Relaxed point defects in Ca2GeO4 (I4/mmm)

Each is one defect in a periodic cell, named by the atoms that it adds and removes. Nearby atoms may have rearranged, and its site needn't be the most stable one. Unless it was free, the lattice is the bulk crystal's, which may come from another functional.

N in place of one O atom (Ca18Ge9NO35, charge +1), loosely relaxed in r2SCAN:
63
Lattice="-5.5955 -5.5955 -5.8532 -5.5955 5.5955 -5.8532 5.5955 -5.5955 -5.8532" pbc="T T T"
O -5.595 -4.603 -15.709
O -3.764 -7.371 -13.663
O -3.641 -3.727 -13.597
Ca -5.596 -5.526 -13.497
Ca -5.595 -1.886 -13.453
Ca -1.937 -5.571 -13.395
Ca -9.275 -1.896 -13.439
Ca -1.916 -1.895 -13.439
O -5.596 -3.869 -11.803
O -1.873 -7.456 -11.726
Ge 0 -7.508 -11.661
O -3.692 -5.603 -11.692
Ge -7.441 -3.747 -11.709
Ge -3.75 -3.746 -11.709
O -1.872 -3.67 -11.665
Ge 0 -3.728 -11.671
O -7.292 -1.883 -11.669
O -3.898 -1.882 -11.668
O -9.31 -0.149 -11.607
O -1.88 -0.148 -11.606
N 0.001 -9.527 -11.259
O 0 -1.802 -11.174
Ca -1.836 -5.619 -10.015
Ca -9.114 -1.936 -10.021
Ca -2.077 -1.936 -10.021
Ca -5.595 -1.937 -9.929
O 0.001 -7.229 -9.83
O -0.001 -4.016 -9.823
O -7.406 -3.737 -9.809
O -3.786 -3.737 -9.809
O -7.333 0.042 -9.822
O -3.858 0.045 -9.823
O -1.996 -5.687 -7.769
O 1.998 -5.685 -7.769
O -1.832 -1.779 -7.809
O -1.955 1.867 -7.743
O -5.596 2.186 -7.667
Ca -3.723 -3.827 -7.552
Ca 3.725 -3.827 -7.552
Ca -0.001 -3.681 -7.604
O -5.595 -2.319 -7.639
Ca -3.659 0.025 -7.542
O -5.596 -0.012 -6.181
O 0 -5.472 -6.037
O -1.911 -3.737 -5.972
O 1.911 -3.736 -5.974
Ge -5.595 5.492 -5.954
Ge -1.835 -5.615 -5.889
Ge 1.835 -5.614 -5.89
O -3.723 -1.859 -5.873
Ge -1.861 -1.865 -5.903
O 0 -1.869 -5.924
Ge 1.861 -1.864 -5.903
O -1.903 -0.009 -5.839
O -3.724 1.926 -5.812
Ca -3.511 -3.675 -4.15
Ca 3.511 -3.676 -4.15
Ca 0 -0.059 -4.191
Ca -3.759 -0.022 -4.161
Ca 0 -3.7 -4.142
O -1.815 -1.922 -4.001
O 1.816 -1.923 -4.002
O 0.001 -0.115 -1.91

N in place of one O atom (Ca18Ge9NO35, charge +3, atomic moments summing to 1.6 μB), loosely relaxed in r2SCAN:
63
Lattice="-5.5955 -5.5955 -5.8532 -5.5955 5.5955 -5.8532 5.5955 -5.5955 -5.8532" pbc="T T T"
O -5.595 -4.464 -15.459
O -3.724 -7.399 -13.64
O -3.645 -3.745 -13.599
Ca -5.593 -1.97 -13.471
Ca -1.955 -5.579 -13.427
Ca -9.256 -1.919 -13.44
Ca -1.936 -1.917 -13.44
O -5.595 -3.817 -11.801
O -1.85 -7.603 -11.684
Ge 0.001 -7.357 -11.703
O -3.651 -5.609 -11.695
Ge -3.725 -3.749 -11.71
O -1.857 -3.7 -11.67
Ge 0.001 -3.732 -11.675
O -7.43 -1.876 -11.712
O -3.759 -1.877 -11.711
O -9.399 0.033 -11.493
O -1.79 0.034 -11.492
O 0 -1.838 -11.177
N 0.001 -9.635 -10.812
Ca -1.873 -5.6 -9.979
Ca -9.121 -1.966 -10.004
Ca -2.069 -1.966 -10.004
Ca -5.594 -1.939 -9.962
O 0.002 -7.206 -9.866
O -7.318 0.015 -9.851
O -3.872 0.018 -9.851
O -0.002 -4.034 -9.824
O -7.41 -3.716 -9.827
O -3.778 -3.717 -9.827
O -1.871 -1.802 -7.786
O -2.116 -5.635 -7.743
O 2.118 -5.632 -7.743
O -1.948 1.849 -7.746
O -5.596 2.216 -7.673
Ca -3.657 -3.764 -7.588
Ca 3.662 -3.763 -7.588
Ca -0.001 -3.68 -7.608
O -5.593 -2.336 -7.61
Ca -3.64 0.021 -7.574
Ca 0.001 0 -7.505
O -5.594 0.014 -6.25
O 0.001 -5.637 -6.149
Ge -5.595 5.408 -6.005
Ge -1.819 -5.615 -5.902
Ge 1.821 -5.615 -5.901
O -1.785 -3.738 -5.924
O 1.787 -3.738 -5.925
Ge -1.856 -1.863 -5.889
Ge 1.858 -1.862 -5.89
O 0.001 -1.78 -5.927
Ge -1.87 1.846 -5.857
O -3.744 -2.008 -5.832
O -1.942 -0.014 -5.84
O -3.737 1.897 -5.815
Ca 0.001 -0.015 -4.168
Ca -3.332 -3.677 -4.105
Ca 0 -3.676 -4.126
Ca 3.334 -3.676 -4.104
Ca -3.721 -0.002 -4.125
O -1.803 -1.903 -3.988
O 1.803 -1.904 -3.989
O 0.002 -0.002 -1.9

N in place of one O atom (Ca18Ge9NO35, atomic moments summing to 0.7 μB), loosely relaxed in r2SCAN:
63
Lattice="-5.5955 -5.5955 -5.8532 -5.5955 5.5955 -5.8532 5.5955 -5.5955 -5.8532" pbc="T T T"
O -5.598 -5.553 -15.666
O -3.72 -3.732 -13.598
Ca -1.874 -5.589 -13.408
Ca -5.596 -1.867 -13.411
Ca -1.874 -1.879 -13.406
O -1.879 -7.337 -11.708
O -3.822 -5.603 -11.708
O -0.002 -5.584 -11.706
Ge -7.446 -3.734 -11.708
O -5.597 -3.733 -11.708
Ge -3.747 -3.733 -11.707
O -1.884 -3.733 -11.705
Ge -0.002 -3.733 -11.707
O -7.371 -1.863 -11.707
O -3.823 -1.862 -11.705
O -9.314 -0.13 -11.709
O -1.879 -0.129 -11.708
Ca -1.873 -5.589 -10.007
Ca -5.596 -1.867 -10.004
Ca -1.873 -1.878 -10.008
O -0.001 -7.511 -9.811
O -3.723 -3.735 -9.815
O 0.001 -3.732 -9.818
O -7.456 0.001 -9.808
O -3.737 0.003 -9.808
O -5.598 -5.551 -7.75
O -1.855 -5.593 -7.753
O 1.855 -5.595 -7.753
O -5.595 -1.913 -7.75
O -1.855 -1.875 -7.753
O 1.853 -1.87 -7.754
O -5.597 1.862 -7.742
O -1.877 1.865 -7.746
Ca -3.697 -3.734 -7.574
Ca 0 -3.733 -7.575
Ca 3.694 -3.732 -7.574
Ca -3.723 0.007 -7.554
Ca -0.003 -0.002 -7.56
Ca -3.725 3.719 -7.553
Ge -1.866 -5.594 -5.854
Ge 1.863 -5.594 -5.854
O -0.002 -5.456 -5.851
N -5.596 -3.733 -5.855
O -2.009 -3.732 -5.853
O 2.006 -3.732 -5.855
O -0.001 -2.008 -5.853
Ge -5.597 -1.854 -5.854
Ge -1.866 -1.87 -5.854
Ge 1.864 -1.871 -5.854
O -3.719 -1.74 -5.854
O -1.775 -0.008 -5.855
O -3.714 1.861 -5.855
O -5.596 3.714 -5.854
Ge -5.596 5.579 -5.855
Ca -3.723 0.007 -4.153
Ca -3.725 3.72 -4.155
Ca -3.697 -3.734 -4.134
Ca 0 -3.732 -4.132
Ca 3.694 -3.731 -4.134
Ca -0.002 -0.002 -4.148
O -1.857 -1.873 -3.954
O 1.854 -1.872 -3.955
O -1.879 1.863 -3.963

N in place of one O atom (Ca18Ge9NO35, charge +2, atomic moments summing to 0.8 μB), loosely relaxed in r2SCAN:
63
Lattice="-5.5955 -5.5955 -5.8532 -5.5955 5.5955 -5.8532 5.5955 -5.5955 -5.8532" pbc="T T T"
O -5.595 -4.302 -15.586
O -3.703 -7.39 -13.661
O -3.619 -3.803 -13.613
Ca -5.595 -5.571 -13.494
Ca -5.596 -2.043 -13.508
Ca -1.895 -5.622 -13.413
Ca -9.289 -1.891 -13.432
Ca -1.899 -1.893 -13.432
O -5.595 -3.908 -11.85
O -7.383 -1.904 -11.761
O -3.808 -1.904 -11.761
O -1.872 -7.617 -11.669
O -3.571 -5.618 -11.668
Ge -3.722 -3.774 -11.727
O -1.848 -3.663 -11.659
Ge 0 -3.749 -11.669
Ge 0 -7.477 -11.634
O -9.327 -0.01 -11.502
O -1.863 -0.01 -11.501
O 0 -1.765 -11.171
N 0 -9.554 -11.058
Ca -1.826 -5.601 -9.99
Ca -9.102 -1.943 -10.032
Ca -5.596 -1.938 -9.983
Ca -2.089 -1.945 -10.032
O -7.266 -0.011 -9.864
O -3.924 -0.01 -9.864
O -0.001 -7.137 -9.821
O 0 -3.983 -9.819
O -7.379 -3.706 -9.84
O -3.814 -3.706 -9.84
O -2.145 -5.621 -7.773
O 2.147 -5.623 -7.773
O -1.892 -1.798 -7.807
O -1.977 1.79 -7.76
O -5.593 2.165 -7.664
Ca -3.673 -3.764 -7.59
Ca 3.672 -3.765 -7.59
Ca 0.001 -3.656 -7.614
O -5.597 -2.277 -7.619
Ca -3.7 -0.028 -7.561
O 0 -5.651 -6.242
O -5.595 -0.031 -6.16
O -0.001 -1.694 -5.998
Ge -1.811 -5.628 -5.935
Ge 1.812 -5.627 -5.935
O -1.737 -3.738 -5.932
O 1.738 -3.737 -5.933
Ge -1.851 -1.858 -5.893
Ge 1.85 -1.858 -5.894
Ge -1.873 1.821 -5.874
O -3.724 -2.024 -5.814
O -2.026 -0.022 -5.815
O -3.748 1.933 -5.806
Ca 0 -0.029 -4.182
Ca -3.33 -3.715 -4.116
Ca 0.001 -3.701 -4.128
Ca 3.33 -3.714 -4.117
Ca -3.769 -0.009 -4.136
O -1.754 -1.934 -3.993
O 1.755 -1.932 -3.993
O 0.001 -0.033 -1.895
Ge 0 -0.101 -0.118

Fe in place of one Ge atom (Ca18FeGe8O36, charge -2, atomic moments summing to 3.9 μB), loosely relaxed in r2SCAN:
63
Lattice="-5.5955 -5.5955 -5.8532 -5.5955 5.5955 -5.8532 5.5955 -5.5955 -5.8532" pbc="T T T"
O -3.733 -3.732 -13.601
Ca -1.774 -9.405 -13.402
Ca -1.864 -5.6 -13.419
Ca -5.595 -1.871 -13.41
Ca -1.779 -1.794 -13.401
O -1.871 -7.428 -11.707
O -3.737 -5.598 -11.707
O -0.002 -5.598 -11.699
O -1.873 -3.767 -11.708
O -5.595 -3.718 -11.705
Ge -3.722 -3.726 -11.707
O -7.446 -1.872 -11.715
O -3.75 -1.873 -11.704
O -5.595 -0.002 -11.706
Ge -3.735 -0.004 -11.705
O -1.932 -0.007 -11.699
Ca -1.78 -9.402 -10.011
Ca -1.861 -5.598 -9.997
Ca -5.598 -1.87 -10.003
Ca -1.777 -1.8 -10.011
O 0.002 -7.409 -9.785
O 0.002 -3.781 -9.788
O -7.46 -3.728 -9.813
O -3.73 -3.736 -9.812
O -7.43 -0.009 -9.8
O -3.769 0 -9.798
O 0.001 -0.006 -9.618
O -1.823 -5.592 -7.764
O 1.835 -5.602 -7.762
O -5.593 -1.808 -7.772
O -5.597 1.796 -7.775
O -1.864 -1.868 -7.747
O 1.865 -1.866 -7.749
O -1.86 1.857 -7.749
Ca 0.001 -3.73 -7.558
Ca -3.733 -0.003 -7.565
Ca -3.813 3.8 -7.55
Ca -3.812 -3.802 -7.549
Ca 0.001 -0.003 -7.49
O -3.661 -5.596 -5.863
Ge -1.859 -5.598 -5.856
O 1.852 -3.73 -5.858
O -5.593 -3.624 -5.853
Ge -1.871 -1.875 -5.852
O 0.002 -1.884 -5.856
Ge 1.875 -1.876 -5.856
Ge -5.594 -1.842 -5.852
O -3.72 -1.828 -5.851
O -1.853 -0.003 -5.85
Ge -5.594 1.837 -5.856
O -3.721 1.823 -5.856
Ge -1.872 1.87 -5.854
O -5.592 3.618 -5.865
Fe -5.594 5.592 -5.854
O -1.847 -3.728 -5.849
Ca -3.817 -3.808 -4.16
Ca 0.004 -3.731 -4.151
Ca 0.004 -0.004 -4.218
Ca -3.816 3.802 -4.16
Ca -3.727 -0.002 -4.142
O -1.86 -1.867 -3.957
O 1.863 -1.869 -3.96
O -0.001 0.002 -2.091

Fe in place of one Ge atom (Ca18FeGe8O36, atomic moments summing to 3.9 μB), relaxed in r2SCAN:
63
Lattice="-5.5955 -5.5955 -5.8532 -5.5955 5.5955 -5.8532 5.5955 -5.5955 -5.8532" pbc="T T T"
O -3.742 -3.744 -13.609
Ca -1.871 -5.598 -13.416
Ca -5.594 -1.875 -13.415
Ca -1.865 -1.867 -13.398
O -1.871 -7.455 -11.708
O -3.735 -5.598 -11.705
O -0.001 -5.598 -11.7
O -5.594 -3.742 -11.705
Ge -3.732 -3.737 -11.706
O -1.871 -3.74 -11.708
O -7.45 -1.876 -11.712
O -3.74 -1.876 -11.705
Ge -7.449 -0.003 -11.708
O -5.595 -0.002 -11.706
Ge -3.74 -0.004 -11.707
O -1.896 -0.005 -11.706
Ca -1.872 -5.598 -9.999
Ca -5.595 -1.874 -9.999
Ca -1.86 -1.868 -10.016
O 0 -7.462 -9.808
O -7.449 -3.741 -9.805
O -3.741 -3.746 -9.804
O 0.001 -3.731 -9.809
O -7.458 -0.007 -9.81
O -3.734 0 -9.809
O 0.002 -0.007 -9.839
O -1.859 -5.595 -7.753
O 1.864 -5.601 -7.752
O -5.592 -1.86 -7.751
O -1.852 -1.855 -7.755
O 1.854 -1.854 -7.757
O -1.85 1.848 -7.757
O -5.594 1.851 -7.752
Ca 0 -3.726 -7.562
Ca -3.723 -0.003 -7.562
Ca -3.731 -3.733 -7.545
Ca 3.734 -3.735 -7.545
Ca 0.002 -0.003 -7.546
Ca -3.73 3.728 -7.546
O -3.697 -5.598 -5.857
O -5.594 -3.702 -5.854
O -1.856 -3.725 -5.852
O 1.858 -3.726 -5.858
Ge -5.594 -1.858 -5.853
O -3.721 -1.857 -5.852
Ge -1.86 -1.864 -5.853
O 0.002 -1.86 -5.854
Ge 1.863 -1.864 -5.854
Ge -5.594 1.852 -5.854
O -3.721 1.851 -5.855
Ge -1.86 1.858 -5.854
O -5.592 3.696 -5.861
Fe -5.594 5.592 -5.855
O -1.855 -0.003 -5.85
Ca -3.73 -3.734 -4.162
Ca 3.733 -3.735 -4.162
Ca 0.002 -0.003 -4.163
Ca -3.729 3.728 -4.162
Ca 0.002 -3.727 -4.146
Ca -3.721 -0.003 -4.146
O -1.852 -1.857 -3.95
O 1.853 -1.86 -3.952
O 0 0.001 -1.871

Fe in place of one Ge atom (Ca18FeGe8O36, charge +2, atomic moments summing to 3.7 μB), relaxed in r2SCAN:
63
Lattice="-5.5955 -5.5955 -5.8532 -5.5955 5.5955 -5.8532 5.5955 -5.5955 -5.8532" pbc="T T T"
O -3.731 -7.457 -13.596
O -3.733 -3.736 -13.595
Ca -1.888 -5.598 -13.414
Ca -5.594 -1.893 -13.413
Ca -1.858 -1.86 -13.415
O -1.855 -7.481 -11.707
O -3.714 -5.598 -11.703
O -0.001 -5.598 -11.703
O -5.594 -3.723 -11.703
Ge -3.727 -3.731 -11.706
O -1.855 -3.714 -11.709
O -7.474 -1.86 -11.711
O -3.716 -1.859 -11.706
O -9.371 -0.003 -11.707
Ge -7.447 -0.003 -11.708
Ge -3.742 -0.003 -11.708
O -1.817 -0.004 -11.707
Ca -1.886 -5.598 -10
Ca -5.595 -1.89 -10
Ca -1.857 -1.862 -9.999
O 0 -7.509 -9.823
O -3.728 -3.733 -9.817
O 0 -3.685 -9.824
O -7.503 -0.005 -9.824
O -3.687 0 -9.824
O 0.001 -0.007 -9.822
O -5.594 -5.594 -7.741
O -1.909 -5.596 -7.738
O 1.912 -5.602 -7.738
O -5.593 -1.91 -7.737
O -1.861 -1.864 -7.742
O -5.594 1.902 -7.738
O -1.858 1.857 -7.743
Ca -3.737 -3.74 -7.562
Ca 0 -3.709 -7.561
Ca 3.739 -3.741 -7.562
Ca -3.706 -0.003 -7.561
Ca -3.736 3.734 -7.562
Ca 0.002 -0.003 -7.538
O 0.001 -5.597 -5.856
O -5.593 -3.78 -5.852
O -1.88 -3.742 -5.854
O 1.882 -3.742 -5.86
Ge -5.594 -1.855 -5.853
O -3.738 -1.882 -5.853
Ge -1.866 -1.87 -5.853
O 0.001 -1.879 -5.853
Ge 1.868 -1.87 -5.855
Ge -5.594 1.85 -5.854
O -3.738 1.878 -5.856
Ge -1.866 1.864 -5.853
O -5.593 3.774 -5.86
Fe -5.594 5.592 -5.852
O -1.877 -0.003 -5.85
Ca 0.002 -0.003 -4.17
Ca -3.734 -3.738 -4.145
Ca 0.003 -3.711 -4.147
Ca 3.737 -3.739 -4.146
Ca -3.705 -0.002 -4.147
Ca -3.734 3.732 -4.145
O -1.864 -1.869 -3.964
O 1.865 -1.872 -3.965
O -1.867 1.865 -3.964

Fe in place of one Ge atom (Ca18FeGe8O36, charge -1, atomic moments summing to 4.9 μB), loosely relaxed in r2SCAN:
63
Lattice="-5.5955 -5.5955 -5.8532 -5.5955 5.5955 -5.8532 5.5955 -5.5955 -5.8532" pbc="T T T"
O -7.47 -3.718 -13.6
O -3.728 -3.732 -13.61
Ca -1.824 -9.365 -13.414
Ca -1.862 -5.604 -13.421
Ca -5.591 -1.879 -13.424
Ca -1.81 -1.837 -13.417
O -5.582 -0.058 -11.756
O -0.021 -9.277 -11.717
O -1.863 -7.421 -11.737
O -3.755 -5.601 -11.71
O -1.856 -3.813 -11.732
O -5.59 -3.708 -11.723
Ge -3.714 -3.736 -11.715
O -7.464 -1.873 -11.676
O -3.682 -1.882 -11.704
O -0.022 -1.928 -11.661
O -9.264 0.018 -11.659
Ge -7.441 -0.009 -11.707
Ca -1.861 -5.608 -10.004
Ca -5.581 -1.87 -10.01
Ca -1.833 -1.83 -10.01
O -0.008 -7.427 -9.817
O -0.015 -3.812 -9.804
O -3.72 -3.739 -9.822
O -7.385 0.016 -9.803
O -3.756 0.007 -9.817
O -0.02 0.016 -9.693
O -5.553 -5.634 -7.861
O -1.88 -5.626 -7.759
O 1.864 -5.617 -7.776
O -5.575 -1.867 -7.776
O -1.861 -1.869 -7.756
O 1.863 -1.865 -7.763
O -5.566 1.88 -7.761
Ca -3.762 -3.786 -7.564
Ca 0.008 -3.738 -7.568
Ca -3.712 -0.004 -7.571
Ca -3.765 3.762 -7.564
Ca 0.001 -0.002 -7.522
Ge 1.865 -5.605 -5.873
O 3.682 -5.577 -5.87
O -1.793 -3.74 -5.879
O 1.836 -3.732 -5.885
Ge -5.586 -1.865 -5.872
O -3.715 -1.91 -5.851
Ge -1.861 -1.882 -5.862
O 0.005 -1.854 -5.856
Ge 1.873 -1.872 -5.865
O -5.532 -0.013 -5.909
O -1.88 -0.006 -5.871
Ge -5.587 1.845 -5.855
Ge -1.868 1.868 -5.852
O -3.722 1.869 -5.825
Fe -5.591 5.59 -5.847
Ca -3.765 -3.761 -4.157
Ca 3.768 -3.768 -4.156
Ca 0.012 -3.738 -4.152
Ca -3.723 -0.013 -4.157
Ca -0.001 0 -4.191
Ca -3.764 3.762 -4.162
O -1.856 -1.878 -3.969
O 1.889 -1.892 -3.974
O -1.834 1.833 -3.958

Fe in place of one Ge atom (Ca18FeGe8O36, charge +1, atomic moments summing to 2.8 μB), loosely relaxed in r2SCAN:
63
Lattice="-5.5955 -5.5955 -5.8532 -5.5955 5.5955 -5.8532 5.5955 -5.5955 -5.8532" pbc="T T T"
O -3.736 -7.453 -13.599
O -3.737 -3.74 -13.599
Ca -1.867 -9.322 -13.416
Ca -1.889 -5.598 -13.416
Ca -5.594 -1.892 -13.417
Ca -1.869 -1.875 -13.416
O -1.857 -7.475 -11.708
O -3.72 -5.598 -11.706
O -0.001 -5.598 -11.7
O -5.594 -3.724 -11.706
Ge -3.725 -3.729 -11.706
O -1.857 -3.72 -11.708
O -7.473 -1.861 -11.711
O -3.718 -1.861 -11.705
Ge -7.446 -0.003 -11.708
O -5.594 -0.002 -11.707
Ge -3.742 -0.003 -11.707
O -1.816 -0.005 -11.706
Ca -1.868 -9.322 -9.998
Ca -1.889 -5.598 -9.998
Ca -5.595 -1.89 -9.996
Ca -1.866 -1.875 -9.998
O 0 -7.511 -9.82
O -3.736 -3.741 -9.814
O 0.001 -3.683 -9.822
O -7.509 -0.006 -9.823
O -3.683 0 -9.822
O 0.003 -0.007 -9.822
O -1.909 -5.595 -7.74
O 1.915 -5.602 -7.739
O -5.592 -1.91 -7.738
O -1.857 -1.86 -7.745
O -5.593 1.901 -7.74
O -1.856 1.852 -7.746
Ca -3.726 -3.725 -7.563
Ca 0 -3.71 -7.565
Ca -3.705 -0.003 -7.563
Ca -3.725 3.72 -7.563
Ca 0.002 -0.003 -7.538
O -3.776 -5.598 -5.856
O -5.594 -3.78 -5.853
O -1.878 -3.74 -5.852
O 1.88 -3.741 -5.858
Ge -5.594 -1.855 -5.853
O -3.736 -1.878 -5.852
Ge -1.868 -1.872 -5.853
O 0.001 -1.878 -5.854
Ge 1.87 -1.872 -5.855
O -1.871 -0.003 -5.851
Ge -5.594 1.85 -5.854
O -3.736 1.872 -5.855
Ge -1.867 1.866 -5.854
O -5.592 3.774 -5.861
Fe -5.594 5.592 -5.855
Ca 0.002 -0.003 -4.17
Ca -3.725 -3.725 -4.144
Ca 0.003 -3.711 -4.144
Ca -3.703 -0.003 -4.145
Ca -3.724 3.72 -4.144
O -1.857 -1.862 -3.961
O 1.859 -1.863 -3.963
O -1.859 1.859 -3.962
O -0.001 0.001 -1.889
